Relaxed structures: amorphous Hf55Al26Ba19 oxynitride with 26% N

A learned potential made each cell by melting and quenching, and DFT then relaxed it at 0 K.

A cell of the glass, with its volume free (Al10Ba8Hf23N16O45), relaxed in r2SCAN+rVV10:
102
Lattice="11.4469 0 0 0 11.4469 0 0 0 11.4469" pbc="T T T"
N 8.275 8.629 0.27
N 1.141 0.728 0.382
Hf 6.683 1.952 0.397
O 2.947 3.07 0.375
O 9.042 5.381 0.653
O 3.785 5.583 0.753
Al 9.383 7.172 0.836
Ba 1.088 9.258 0.91
N 5.984 3.985 0.993
Al 10.957 0.858 1.155
O 3.397 8.132 1.164
O 0.171 3.863 1.271
Hf 9.571 3.515 1.374
O 9.899 10.952 1.382
O 5.637 1.199 1.868
Hf 5.471 6.032 1.935
Al 7.604 8.738 2.026
Ba 1.573 5.791 2.18
O 6.012 8 2.214
O 7.985 2.422 2.267
N 4.009 10.646 2.529
O 10.466 1.748 2.603
N 8.869 7.454 2.606
O 7.481 10.444 2.561
Ba 3.068 1.768 2.72
Al 6.545 3.406 2.803
O 0.439 7.952 2.977
Hf 4.279 8.77 3.121
O 9.666 4.443 3.221
Hf 8.989 0.297 3.434
N 6.78 5.197 3.387
Hf 5.823 11.316 3.512
Al 8.516 5.847 3.554
N 4.042 6.413 3.699
Hf 10.298 8.22 4.01
N 5.571 2.899 4.245
O 10.012 10.201 4.166
Hf 10.802 2.963 4.373
N 5.539 9.608 4.636
O 7.41 0.561 4.692
N 1.228 2.484 4.69
O 2.84 9.083 4.783
Hf 5.071 4.921 4.907
O 9.915 1.331 5.046
O 9.34 6.484 4.997
O 4.056 0.514 5.115
N 1.256 5.582 5.089
Hf 2.693 7.045 5.328
Ba 0.731 11.287 5.396
Al 4.056 10.196 5.507
Al 4.62 2.115 5.641
O 3.601 3.558 5.622
Al 1.89 3.887 5.681
O 11.135 8.035 5.808
O 10.348 4.021 6.038
Ba 7.893 2.927 6.062
Hf 10.971 5.954 6.138
O 6.39 5.027 6.369
N 3.775 6.016 6.72
O 5.386 1.949 7.193
O 1.993 7.824 7.177
Ba 6.697 10.761 7.162
O 4.076 10.093 7.26
O 1.558 4.128 7.431
Hf 5.457 5.763 7.944
O 1.027 10.504 7.864
Ba 10.346 8.854 8.029
N 11.348 6.313 8.188
O 6.38 7.446 8.207
Hf 2.173 6.071 8.277
O 7.634 1.819 8.419
Hf 2.62 9.343 8.353
Al 0.422 3.545 8.587
Al 5.994 2.47 8.768
O 10.139 3.689 9.043
O 10.145 0.376 9.128
O 8.093 9.667 9.217
O 0.962 2.023 9.292
N 6.174 4.276 9.251
O 3.811 5.516 9.494
Hf 0.683 0.019 9.742
Hf 9.144 1.966 9.679
O 8.59 6.419 9.723
O 2.458 7.677 9.66
Hf 10.562 5.73 9.909
O 0.946 4.58 10.011
Hf 6.976 8.114 10.004
O 2.371 10.382 10.04
O 5.12 8.892 10.239
N 5.251 2.018 10.397
O 10.984 9.878 10.424
Hf 7.37 5.078 10.726
Hf 4.495 4.006 10.926
Hf 4.026 7.281 10.939
Hf 9.09 10.352 10.938
O 7.993 0.614 10.972
O 8.227 3.22 11.107
N 6.061 6.556 11.246
Hf 1.103 2.805 11.282
O 10.374 2.08 11.439
O 10.94 7.04 11.416
Ba 4.295 11.072 11.441

A cell of the glass, with its volume free (Al11Ba7Hf21N15O43), relaxed in r2SCAN+rVV10:
97
Lattice="11.0245 0 0 0 11.0245 0 0 0 11.0245" pbc="T T T"
O 7.422 3.08 0.02
Hf 9.791 7.819 0.528
O 0.47 8.913 0.642
Al 9.047 2.687 0.722
O 10.789 3.105 0.694
Ba 4.986 3.461 1.017
O 3.703 6.141 1.007
N 4.211 8.861 1.012
Hf 5.703 7.32 1.059
N 7.649 7.884 1.136
Hf 2.214 8.143 1.127
Hf 7.845 10.028 1.213
O 6.41 5.439 1.346
O 9.036 0.958 1.384
O 8.691 3.78 2.132
N 9.922 6.42 2.099
O 0.949 1.134 2.173
Al 0.408 2.879 2.323
O 3.988 0.506 2.553
Hf 8.009 5.811 2.56
O 9.379 9.471 2.662
O 2.256 9.711 2.652
O 6.306 2.157 2.766
N 1.808 7.158 2.853
Hf 4.553 9.529 2.917
O 6.554 9.983 2.963
Hf 10.199 0.274 3.174
Hf 3.582 6.102 3.231
Al 2.169 0.436 3.32
N 5.102 7.403 3.301
N 1.168 4.155 3.43
Hf 0.169 6.081 3.548
O 10.273 2.357 3.629
Hf 8.053 2.661 3.673
N 4.232 4.138 3.793
O 8.383 0.697 4.045
Hf 4.809 1.704 4.023
O 7.24 4.463 4.112
Al 9.103 8.315 4.119
N 7.895 6.986 4.221
Hf 1.703 8.694 4.415
N 2.745 1.734 4.533
Al 2.619 3.54 4.468
N 0.592 10.625 4.521
Al 7.249 10.473 4.568
O 3.583 9.574 4.775
Al 6.218 7.143 4.923
N 10.807 7.846 4.911
Al 5.622 4.33 4.99
O 5.766 0.24 5.175
O 2.9 6.872 5.156
Hf 10.96 3.522 5.349
N 10.161 5.287 5.302
N 8.59 9.563 5.445
O 5.96 2.667 5.516
O 8.906 2.924 5.645
O 2.058 4.324 5.988
O 5.887 8.484 6.017
Hf 8.053 5.042 6.136
N 6.047 5.675 6.084
Hf 10.435 9.849 6.135
Al 10.362 6.822 6.52
Al 2.384 5.972 6.566
Hf 4.064 8.899 6.626
O 1.834 9.033 6.603
Ba 1.914 0.859 7.081
Hf 5.508 1.162 7.054
O 8.745 6.549 7.249
O 3.965 2.402 7.261
O 11 2.982 7.326
O 10.183 0.354 7.369
O 0.856 6.318 7.4
Hf 9.175 2.141 7.585
O 10.445 8.467 7.673
N 4.548 10.503 7.696
O 8.044 3.859 7.841
O 7.366 0.963 7.898
O 3.296 7.118 7.851
Ba 7.702 8.893 8.073
Hf 1.276 8.224 8.448
Al 3.733 2.828 8.919
O 1.776 9.919 9.209
O 3.626 4.504 9.422
O 5.293 2.108 9.471
O 2.368 2.024 9.62
Ba 0.573 4.389 9.566
O 9.218 1.994 9.672
Ba 7.688 5.452 9.703
Hf 3.762 6.389 9.788
Hf 7.157 1.506 9.889
O 5.583 7.065 9.996
O 9.962 6.556 10.103
O 1.979 7.204 10.201
Ba 3.918 10.883 10.351
Ba 0.112 0.338 10.527
O 9.041 9.61 10.676
O 6.588 10.995 10.958

A cell of the glass, with its volume free (Al10Ba8Hf23N16O45), relaxed in r2SCAN+rVV10:
102
Lattice="11.3982 0 0 0 11.3982 0 0 0 11.3982" pbc="T T T"
N 8.825 4.436 0.033
O 2.502 5.653 0.023
O 9.986 1.734 0.115
Hf 6.775 4.604 0.324
O 3.934 10.198 0.44
Hf 5.804 11.385 0.442
O 4.337 1.265 0.567
O 4.155 7.462 0.622
N 9.283 10.406 0.786
Al 2.94 0.21 0.944
Hf 10.637 3.487 1.216
Hf 8.621 0.768 1.419
Al 8.971 6.118 1.392
O 0.611 7.23 1.509
Al 4.241 8.88 1.554
N 7.078 6.191 1.7
O 6.247 3.47 1.808
O 0.408 10.421 1.786
Hf 2.588 6.538 1.933
O 5.963 9.314 1.875
O 6.687 0.693 2.177
O 0.354 2.38 2.445
N 10.181 5.177 2.402
O 4.052 5.213 2.525
O 9.105 7.788 2.529
O 9.008 2.441 2.639
Hf 10.06 9.683 2.563
O 3.02 0.004 2.683
N 3.13 8.377 2.921
Hf 7.133 8.013 2.987
Hf 5.871 5.09 3.276
Hf 1.7 9.901 3.27
Hf 6.994 2.377 3.505
N 9.356 11.335 3.46
Hf 11.191 6.743 3.572
Ba 2.711 3.148 3.749
N 1.701 5.973 3.726
Hf 10.65 1.538 3.97
Al 9.425 4.562 3.993
N 0.022 8.79 3.964
O 7.7 4.24 4.11
O 5.35 3.282 4.241
O 6.106 6.875 4.226
O 0.91 0.395 4.438
Ba 5.085 10.737 4.367
O 7.558 9.324 4.503
O 10.507 3.397 4.737
O 7.007 1.001 4.948
O 9.779 6.06 4.918
Hf 2.617 7.33 5.025
N 2.395 9.603 5.324
Hf 8.514 10.936 5.522
Al 2.108 11.364 5.649
O 3.411 1.087 5.865
O 9.771 1.14 5.859
Hf 0.413 9.11 6.122
N 0.967 7.157 6.175
O 2.718 3.721 6.29
O 3.543 6.552 6.601
Ba 7.901 7.434 6.559
Ba 11.23 4.706 6.767
N 9.975 9.975 6.77
Ba 5.931 2.057 7.097
O 1.266 0.219 7.164
O 7.204 10.916 7.202
Al 3.537 4.931 7.327
Hf 2.277 2.116 7.416
Hf 10.636 0.75 7.646
O 5.231 4.527 7.614
O 0.361 2.395 7.974
O 9.853 7.118 8.01
N 0.982 8.998 8.137
Hf 1.769 7.127 8.217
O 8.646 1.493 8.408
O 3.632 1.696 8.703
N 2.322 4.967 8.721
O 9.67 4.081 8.823
Hf 10.43 9.043 8.799
O 7.524 6.096 8.92
Al 6.176 4.957 8.995
O 8.344 9.078 9.124
Hf 7.895 10.998 9.097
Ba 3.012 10.345 9.208
O 3.383 7.708 9.335
N 10.213 11.1 9.367
Hf 9.502 5.895 9.564
O 6.844 3.439 9.73
N 0.242 6.538 9.802
Hf 8.737 2.75 10.002
O 6.099 10.501 10.05
Al 1.261 5.108 10.226
N 5.295 5.465 10.499
Al 3.822 6.521 10.566
Ba 3.544 3.217 10.724
Ba 6.733 8.004 10.696
O 11.391 9.14 10.742
O 7.469 1.038 11.02
O 1.657 0.387 11.178
O 0.568 3.864 11.226
Hf 11.095 11.08 11.234
Al 11.285 7.507 11.336
O 9.508 7.073 11.358

A cell of the glass, with its volume free (Al11Ba8Hf21N15O44), relaxed in r2SCAN+rVV10:
99
Lattice="11.275 0 0 0 11.275 0 0 0 11.275" pbc="T T T"
Hf 2.811 3.274 0.31
Ba 8.877 6.761 0.256
O 1.188 2.058 0.44
Hf 9.982 10.225 0.378
O 0.727 10.289 0.401
Hf 6.003 3.497 0.545
O 7.476 2.178 0.704
O 4.196 1.929 0.784
Hf 3.48 6.357 0.997
O 7.263 4.964 1.055
N 4.15 9.285 1.372
O 1.806 7.183 1.726
O 9.196 0.175 1.78
N 2.419 4.603 1.843
Hf 5.898 8.298 1.8
Hf 5.064 11.261 1.881
N 9.806 8.798 2.029
O 9.869 2.947 2.203
O 5.242 3.961 2.33
O 4.984 6.532 2.358
Hf 8.176 1.799 2.528
O 10.502 5.67 2.551
O 7.562 7.311 2.6
N 6.589 10.024 2.591
Ba 1.649 9.45 2.653
O 6.128 1.369 3.012
Hf 6.782 5.396 2.986
Hf 1.229 5.872 3.103
O 3.525 0.062 3.224
Ba 1.168 1.772 3.152
Hf 8.503 10.061 3.182
Al 3.96 4.433 3.437
Hf 9.552 7.288 3.559
O 7.757 3.477 3.675
Hf 9.772 4.15 3.847
O 3.091 3.104 4.22
N 8.279 0.49 4.373
N 8.4 5.717 4.388
N 2.943 5.77 4.369
N 0.417 7.487 4.486
O 5.561 4.857 4.657
Al 6.52 1.06 4.757
O 10.365 2.314 4.754
O 3.84 8.907 4.807
O 9.089 8.851 4.833
Al 3.957 10.688 4.809
N 0.298 4.563 4.935
N 0.003 10.903 5.263
Al 9.775 0.755 5.385
Al 7.346 4.102 5.441
O 5.553 11.03 5.404
Hf 2.241 4.132 5.693
Hf 2.917 7.393 5.7
O 6.604 2.484 5.778
Al 0.199 6.163 5.832
Hf 11.001 8.987 5.978
O 2.736 11.14 5.976
Ba 6.468 8.606 6.11
O 8.956 4.033 6.339
Al 5.078 5.076 6.345
Al 1.158 0.545 6.457
N 1.544 2.409 6.726
O 4.527 6.718 6.69
Hf 10.741 3.06 6.766
O 1.71 5.925 6.772
O 10.273 6.965 6.757
O 1.635 8.654 6.835
O 6.712 4.961 6.986
O 3.87 3.961 7.077
N 9.86 1.256 7.203
Al 3.134 2.439 7.815
O 10 9.577 7.783
Hf 8.954 5.583 7.933
Hf 3.122 10.517 7.931
N 4.237 0.97 8.037
Ba 7.337 2.256 8.08
O 7.826 7.463 8.082
O 10.656 4.35 8.292
N 1.117 11.207 8.253
Al 10.486 11.254 8.371
O 4.441 9.106 8.485
Al 9.179 8.353 8.792
Ba 1.221 7.059 8.98
Ba 5.685 6.18 9.229
O 10.042 6.882 9.316
O 8.095 4.728 9.473
O 2.762 2.542 9.612
O 5.701 2.787 9.929
Hf 4.531 1.182 10.018
N 10.363 0.499 10.142
O 3.049 10.796 10.107
O 8.995 9.13 10.348
Hf 1.133 0.481 10.37
O 3.362 7.377 10.533
Hf 4.426 9.201 10.605
Ba 9.819 3.077 10.862
O 5.518 11.026 11.031
O 4.24 4.76 11.117
O 6.103 8.046 11.105

A cell of the glass, with its volume free (Al10Ba7Hf23N16O44), relaxed in r2SCAN+rVV10:
100
Lattice="11.1855 0 0 0 11.1855 0 0 0 11.1855" pbc="T T T"
N 8.908 7.158 0.206
O 3.333 1.034 0.425
Ba 4.668 3.895 0.5
Al 8.369 5.401 0.598
Al 0.504 10.633 0.589
Hf 5.591 7.826 0.676
O 11.165 1.048 1.01
O 9.768 4.359 1.267
Hf 10.629 7.71 1.382
N 7.161 9.159 1.423
Hf 6.76 0.005 1.521
O 5.704 1.722 1.523
Ba 1.215 3.787 1.519
O 2.727 6.023 1.464
O 0.972 9.22 1.544
Al 4.086 0.988 1.992
O 7.429 5.103 2.141
O 4.856 10.583 2.456
O 5.37 7.251 2.741
O 10.014 9.184 2.747
O 4.467 4.619 3.028
N 10.988 6.485 2.961
N 7.858 0.214 3.225
Hf 9.619 5.013 3.187
N 3.434 2.002 3.334
Hf 3.378 6.318 3.308
O 2.791 8.325 3.327
Hf 8.117 9.042 3.262
Al 1.319 9.333 3.311
Ba 10.565 1.101 3.445
Al 6.79 6.259 3.378
O 1.642 11.033 3.426
N 8.445 7.041 3.614
Ba 6.455 3.016 3.759
O 11.064 3.7 3.847
Hf 4.626 9.163 3.986
Al 3.447 3.584 4.185
O 2.228 4.901 4.202
O 6.523 9.443 4.717
Hf 2.742 0.736 4.878
Hf 10.145 7.531 4.884
O 0.434 9.024 4.924
N 6.51 5.577 5.028
O 8.85 4.169 5.06
O 4.09 7.042 5.162
N 3.714 10.124 5.4
Hf 7.734 11.18 5.352
N 8.988 9.433 5.489
O 4.438 3.905 5.615
Hf 0.819 4.362 5.642
O 7.208 1.882 5.795
N 2.01 2.55 5.803
O 0.245 6.261 5.903
O 9.567 0.851 5.982
Al 8.022 5.438 6.034
O 1.109 0.099 6.124
O 4.413 1.258 6.219
Hf 5.078 5.746 6.31
N 8.888 6.949 6.454
Hf 10.613 10.243 6.476
Ba 2.238 8.159 6.644
Hf 8.691 2.708 6.815
Hf 7.546 8.385 7.015
O 10.741 3.286 7.111
O 5.446 8.712 7.078
Hf 4.824 10.636 7.145
Hf 3.706 2.809 7.223
O 2.212 4.739 7.266
Hf 0.827 1.688 7.367
O 6.983 10.738 7.384
O 7.899 4.443 7.536
N 6.316 6.673 7.848
O 0.068 8.955 7.957
O 10.733 0.299 8.323
N 4.711 4.294 8.373
O 8.076 1.846 8.515
N 2.399 1.811 8.59
N 3.672 9.825 8.597
Al 3.066 5.094 8.737
Ba 10.209 6.469 8.662
O 8.551 8.734 8.698
O 5.192 0.864 8.943
O 3.157 6.879 8.856
Al 6.949 0.573 8.955
Hf 4.866 8.081 8.963
Hf 6.459 5.121 9.098
Al 0.014 10.084 9.299
Hf 3.229 0.339 9.742
O 6.283 8.85 10.152
O 1.417 10.576 10.244
O 2.398 4.864 10.333
O 7.896 4.417 10.421
Ba 9.407 2.17 10.639
O 7.547 0.107 10.66
N 5.563 6.219 10.668
Hf 8.28 9.016 10.681
O 10.235 9.842 10.813
Hf 2.472 6.875 10.9
O 0.564 7.179 10.898
O 3.83 8.373 11.143

A cell of the glass, with its volume free (Al11Ba8Hf21N15O44), relaxed in r2SCAN+rVV10:
99
Lattice="11.222 0 0 0 11.222 0 0 0 11.222" pbc="T T T"
N 3.497 7.613 0.002
O 4.627 10.444 0.042
N 1.755 10.432 0.098
N 7.241 11.175 0.086
O 3.927 2.721 0.204
Hf 3.303 0.786 0.307
O 10.317 0.906 0.534
O 1.41 5.422 0.527
Hf 8.25 1.478 0.813
O 6.734 2.96 0.766
Hf 2.254 3.707 0.938
Hf 3.01 9.12 1.401
O 11.121 3.487 1.495
Al 10.159 4.986 1.544
Ba 5.321 6.631 1.647
Al 0.042 7.913 1.571
Hf 6.097 10.591 1.802
Hf 0.613 11.11 1.774
N 1.865 1.798 1.95
N 3.828 4.483 2.109
N 10.426 9.494 2.093
N 4.708 0.852 2.224
Hf 5.166 2.853 2.189
O 8.572 4.508 2.206
O 10.453 6.531 2.186
O 1.691 7.846 2.154
O 4.803 9.074 2.389
O 7.886 0.747 2.598
N 2.192 10.426 2.906
O 7.364 9.498 3.065
O 10.661 0.797 3.385
Hf 9.191 10.503 3.379
Hf 0.479 2.61 3.461
Ba 8.51 7.135 3.543
O 6.77 2.938 3.715
Hf 3.142 0.783 3.77
Al 8.335 3.792 3.786
Hf 3.525 4.748 4.14
N 4.171 2.807 4.288
O 5.274 6.015 4.324
O 10.004 3.437 4.371
N 1.506 4.244 4.381
Ba 1.289 8.568 4.631
O 1.637 1.694 4.93
O 10.455 6.726 4.86
O 7.922 5 5.009
Al 5.763 2.589 5.171
Ba 5.45 8.976 5.198
O 9.625 9.846 5.166
O 3.773 10.985 5.406
Hf 11.149 5.076 5.615
Al 6.315 5.53 5.614
O 3.429 7.753 5.763
O 5.977 1.057 6.048
Al 2.259 3.193 6.031
O 3.366 4.793 6.276
O 6.092 3.901 6.356
Ba 10.632 0.777 6.535
O 1.068 6.408 6.602
O 6.992 6.628 6.832
O 8.389 2.186 7.077
Hf 8.133 4.146 7.136
O 9.812 5.076 7.108
Ba 10.096 7.959 7.108
Hf 2.923 6.57 7.228
Hf 4.046 0.518 7.26
O 3.336 2.38 7.306
N 0.894 3.264 7.305
Al 7.091 1.08 7.442
O 1.843 0.302 7.54
O 7.7 10.859 8.224
O 4.377 10.104 8.396
Al 1.857 1.975 8.484
O 4.797 6.655 8.472
O 5.676 1.255 8.553
O 11.067 10.104 8.617
N 2.295 8.213 8.718
Al 0.925 4.345 8.802
Ba 4.727 3.817 8.95
N 7.37 4.579 8.935
Hf 6.92 6.769 8.948
O 2.503 5.278 9.05
Hf 1.713 10.176 9.125
O 0.112 5.854 9.181
O 8.869 7.368 9.26
O 2.994 0.909 9.53
Hf 4.327 8.31 9.507
Hf 6.186 10.66 9.594
N 6.367 8.648 9.668
N 1.09 2.898 10.072
Al 10.119 6.557 10.123
Hf 1.8 6.757 10.332
Ba 9.378 9.75 10.423
O 9.157 2.836 10.707
Hf 7.771 4.389 10.896
O 6.688 6.063 10.943
O 11.177 7.726 10.991
Al 10.858 2.502 11.109
O 9.506 5.379 11.186
